Relaxed point defects in Mg3Si2 (P4/mbm)

Each is one defect in a periodic cell, named by the atoms that it adds and removes. Nearby atoms may have rearranged, and its site needn't be the most stable one. Unless it was free, the lattice is the bulk crystal's, which may come from another functional.

One interstitial H atom (HMg24Si16), relaxed in r2SCAN with the lattice free:
41
Lattice="-6.9032 -6.9044 0 -6.9037 6.9049 0 6.9034 -0.0003 -7.9786" pbc="T T T"
Mg -3.422 -3.445 -7.931
Mg -3.423 3.458 -7.93
Mg -1.149 -4.709 -5.996
Mg 1.24 -2.215 -5.996
Mg -5.709 -2.13 -5.996
Mg -2.195 -1.199 -5.996
H -6.762 -0.011 -5.996
Mg -4.734 1.157 -5.996
Mg 2.252 1.218 -5.996
Mg -1.182 2.234 -5.996
Mg -2.15 5.728 -5.996
Mg -3.422 -3.445 -4.06
Mg -3.423 3.458 -4.061
Si -6.044 -4.269 -4.01
Si -7.702 -2.624 -4
Si -0.798 -2.616 -4.002
Si -4.232 -0.825 -3.989
Mg -6.871 0.008 -3.976
Si -9.5 0.835 -4.007
Si -2.595 0.84 -4.004
Si -6.045 2.642 -4.001
Si -4.247 6.086 -4.007
Mg 0.031 0.01 -3.948
Mg -4.627 -5.658 -2.011
Mg -5.634 -2.24 -2.002
Mg -9.117 -1.228 -2.005
Mg -2.213 -1.229 -2.008
Mg -4.627 1.247 -2.002
Mg -8.112 2.256 -2.002
Mg -1.208 2.256 -2.01
Mg -5.634 4.664 -2.01
Mg -6.873 0.011 -0.065
Mg -6.871 -6.896 -0.036
Si -6.045 -4.262 -0.012
Si -7.701 -2.616 -0.01
Si -11.135 -0.824 -0.024
Si -4.246 -0.819 -0.006
Si -9.498 0.84 -0.009
Si -2.596 0.835 -0.005
Si -6.044 2.636 -0.003
Si -7.702 4.281 -0.013

One interstitial F atom (FMg48Si32), relaxed in r2SCAN with the lattice free:
81
Lattice="-6.8929 -6.8978 -8.0316 -6.891 6.896 -8.0316 -0.0037 -27.5877 -16.0632" pbc="T T T"
Si -11.171 -28.436 -28.125
Mg -10.358 -24.168 -28.118
Mg -9.134 -28.843 -26.102
Mg -9.129 -21.925 -26.103
Si -7.726 -30.239 -24.1
Si -7.723 -23.336 -24.091
Si -11.16 -21.539 -24.099
Si -9.524 -19.883 -24.092
Mg -10.345 -17.26 -24.087
Mg -5.677 -29.836 -22.092
Mg -8.124 -25.385 -22.092
Mg -5.674 -22.938 -22.092
Mg -9.125 -21.934 -22.092
Mg -8.12 -18.488 -22.092
Mg -9.118 -15.036 -22.092
Si -4.278 -28.434 -20.088
Si -6.08 -24.978 -20.086
Mg -3.461 -24.151 -20.073
Si -7.723 -23.336 -20.094
Mg -6.9 -20.71 -20.068
Si -6.074 -18.086 -20.09
Mg -10.345 -17.26 -20.097
Si -7.724 -16.445 -20.085
Si -11.152 -14.634 -20.084
Mg -6.891 -13.82 -20.082
Si -9.5 -12.987 -20.066
Mg -10.342 -10.362 -20.08
Mg -4.664 -26.384 -18.081
Mg -5.67 -22.935 -18.075
Mg -4.685 -19.485 -18.074
Mg -8.12 -18.489 -18.079
Mg -5.669 -16.051 -18.074
Mg -9.132 -15.049 -18.082
Mg -8.128 -11.601 -18.079
Mg -9.127 -8.131 -18.082
Mg -11.553 -5.694 -18.071
Si -4.261 -21.53 -16.069
Si -2.609 -19.883 -16.087
Mg -3.451 -17.258 -16.072
Si -7.716 -16.428 -16.084
Mg -6.894 -13.818 -16.07
Si -6.063 -11.204 -16.077
Si -7.75 -9.608 -16.149
Si -11.167 -7.744 -16.064
Mg -6.902 -6.929 -16.082
Si -9.528 -6.082 -16.069
Si -6.082 -18.101 -16.041
Mg -4.569 -19.423 -14.061
Mg -5.666 -16.04 -14.061
Mg -4.674 -12.593 -14.061
Mg -8.116 -11.573 -14.061
Mg -5.708 -9.112 -14.061
Mg -9.063 -8.154 -14.061
F -7.013 -7.35 -14.061
Mg -8.188 -4.592 -14.061
Mg -9.117 -1.252 -14.061
Mg -11.57 1.205 -14.061
Si -4.268 -14.641 -12.053
Si -2.631 -12.985 -12.061
Si -6.081 -4.307 -12.08
Mg -6.892 -0.024 -12.051
Si -9.525 0.796 -12.057
Si -6.063 -11.204 -12.044
Si -7.75 -9.608 -11.972
Mg -6.902 -6.929 -12.039
Si -7.714 -2.634 -12.037
Mg -5.668 -9.141 -10.047
Mg -4.683 -5.691 -10.047
Mg -8.119 -4.695 -10.042
Mg -5.667 -2.258 -10.047
Mg -8.126 2.193 -10.042
Mg -6.898 -6.916 -8.053
Mg -3.459 -10.357 -8.048
Si -4.276 -7.744 -8.028
Si -2.634 -6.1 -8.033
Si -6.073 -4.293 -8.032
Mg -3.463 -3.476 -8.034
Mg -6.89 -0.026 -8.039
Si -6.076 2.609 -8.036
Mg -4.663 1.207 -6.029
Si -2.635 0.816 -4.02

One interstitial O atom (Mg48OSi32), relaxed in r2SCAN with the lattice free:
81
Lattice="6.8937 6.8937 8.0171 6.8937 -6.8937 8.0171 27.5748 0 16.0341" pbc="T T T"
Si 4.278 0.784 4.052
Mg 8.089 -2.203 5.996
Mg 9.091 1.203 6.008
Mg 5.695 2.195 6.019
Si 7.68 -4.283 7.963
Si 9.506 -0.792 7.963
Si 11.172 0.831 8.002
Si 7.705 2.618 8.021
Mg 13.773 -0.008 8.1
Mg 9.274 -5.405 10.016
Mg 12.293 -4.515 10.016
O 10.339 -3.451 10.016
Mg 11.403 -1.496 10.016
Mg 9.156 1.212 10.016
Mg 12.536 2.238 10.016
Mg 11.522 5.673 10.016
Mg 13.773 -0.008 11.932
Si 14.621 -4.284 12.03
Mg 17.233 -3.451 12.047
Si 16.408 -0.817 12.011
Si 11.172 0.831 12.03
Si 18.059 0.816 12.011
Si 14.606 2.616 12.011
Si 12.972 4.267 12.011
Si 12.998 -2.618 12.069
Mg 17.233 3.443 12.06
Mg 14.992 -2.203 14.024
Mg 21.876 -2.203 14.036
Mg 18.481 -1.211 14.025
Mg 15.985 1.193 14.013
Mg 22.878 1.203 14.024
Mg 12.579 2.195 14.025
Mg 19.483 2.195 14.013
Si 21.499 -4.277 16.038
Mg 17.233 -3.451 16.002
Si 19.866 -2.626 16.038
Si 16.399 -0.839 16.019
Si 23.3 -0.824 16.038
Si 18.065 0.784 15.98
Si 24.951 0.809 16.038
Si 21.514 2.609 16.019
Mg 17.233 3.443 15.974
Si 19.892 4.276 15.98
Mg 20.676 0.009 16.117
Mg 27.586 0 16.117
Mg 22.922 -5.656 18.033
Mg 26.332 -4.655 18.033
Mg 21.921 -2.246 18.033
Mg 25.331 -1.245 18.033
Mg 22.921 1.246 18.033
Mg 26.357 2.26 18.033
Mg 21.896 4.626 18.033
Mg 25.331 5.64 18.033
Mg 20.676 0.009 19.949
Mg 27.586 0 19.949
Si 28.387 -4.275 20.028
Si 26.753 -2.624 20.028
Si 23.3 -0.824 20.028
Si 30.187 -0.839 20.047
Si 24.951 0.809 20.028
Si 26.738 4.276 20.047
Mg 31.02 -3.451 20.064
Si 28.361 2.61 20.086
Mg 31.02 3.443 20.093
Mg 28.78 -2.203 22.042
Mg 25.374 -1.201 22.03
Mg 32.268 -1.211 22.041
Mg 26.367 2.195 22.041
Mg 29.772 1.193 22.053
Mg 31.02 -3.451 24.019
Si 33.632 -2.617 24.036
Mg 31.02 3.443 24.007
Si 30.196 -0.817 24.055
Mg 34.471 -0.017 24.134
Si 31.847 0.816 24.055
Si 33.647 4.269 24.055
Mg 35.959 -2.386 26.05
Mg 35.717 4.648 26.05
Mg 34.471 -0.017 27.966
Si 37.081 -0.792 28.103
Mg 39.161 -1.201 30.07

One interstitial B atom (BMg48Si32), relaxed in r2SCAN with the lattice free:
81
Lattice="-6.9247 -6.9068 -8.0454 -6.8884 6.8704 -8.0454 -0.0727 -27.5543 -16.0907" pbc="T T T"
Mg -9.222 -28.85 -26.161
Mg -9.25 -21.967 -26.162
Si -7.829 -30.182 -24.154
Si -7.811 -23.339 -24.145
Si -11.245 -21.533 -24.148
Si -9.596 -19.879 -24.15
Mg -10.388 -17.247 -24.088
Mg -5.863 -29.75 -22.126
Mg -8.182 -25.393 -22.126
Mg -5.77 -22.896 -22.126
Mg -9.163 -21.893 -22.126
Mg -8.184 -18.507 -22.126
Mg -11.647 -12.603 -22.126
Mg -10.388 -17.247 -20.165
Si -4.331 -28.43 -20.149
Si -6.151 -24.968 -20.111
Si -7.811 -23.339 -20.108
Si -6.153 -18.057 -20.098
Si -7.793 -16.405 -20.099
Si -11.219 -14.615 -20.094
Mg -6.938 -13.801 -20.058
Si -9.56 -12.971 -20.077
Si -4.375 -21.563 -20.048
Mg -7 -20.711 -20.012
Mg -4.719 -26.368 -18.129
Mg -5.726 -22.929 -18.102
Mg -4.692 -19.406 -18.149
Mg -8.196 -18.451 -18.101
Mg -5.674 -16.041 -18.125
Mg -9.185 -15.072 -18.092
Mg -9.214 -8.19 -18.091
Mg -11.571 -5.72 -18.079
Mg -8.24 -11.571 -18.028
Mg -6.942 -20.657 -16.172
Si -6.054 -11.163 -16.167
Si -4.331 -21.485 -16.114
Si -2.672 -19.841 -16.13
Si -6.118 -18.052 -16.098
Si -7.783 -16.413 -16.089
Mg -6.931 -13.792 -16.147
Si -7.713 -9.487 -16.149
Si -11.183 -7.783 -16.059
Si -9.546 -6.105 -16.091
Mg -10.374 -3.499 -16.051
Mg -3.503 -17.235 -16.017
Mg -2.279 -21.865 -14.081
Mg -5.747 -15.983 -14.081
Mg -4.697 -12.576 -14.081
Mg -7.722 -11.327 -14.081
Mg -5.659 -9.031 -14.081
Mg -9.021 -8.048 -14.081
Mg -8.126 -4.712 -14.081
Mg -9.191 -1.287 -14.081
Mg -11.946 1.017 -14.081
Si -9.565 0.77 -12.209
Mg -3.503 -17.235 -12.145
Si -4.32 -14.626 -12.06
Si -2.672 -12.972 -12.058
Si -6.082 -4.275 -12.064
Mg -10.374 -3.499 -12.111
Si -7.746 -2.636 -12.073
Si -6.054 -11.163 -11.996
Si -7.713 -9.487 -12.013
Mg -6.906 -6.88 -11.99
Mg -6.895 -0.015 -12.015
Mg -5.689 -9.151 -10.061
Mg -8.16 -4.674 -10.062
Mg -8.204 2.206 -10.134
Mg -4.656 -5.629 -10.013
Mg -5.638 -2.263 -10.037
Mg -6.964 -6.933 -8.15
Si -4.338 -7.786 -8.114
Si -6.117 -4.28 -8.064
Mg -6.902 -0.023 -8.104
Si -6.078 2.586 -8.051
Si -2.677 -6.1 -7.908
Mg -3.426 -3.513 -7.709
B -2.828 -5.325 -6.036
Mg -4.696 1.177 -6.036
Mg -3.426 -3.513 -4.362
Si -2.621 0.802 -4.026
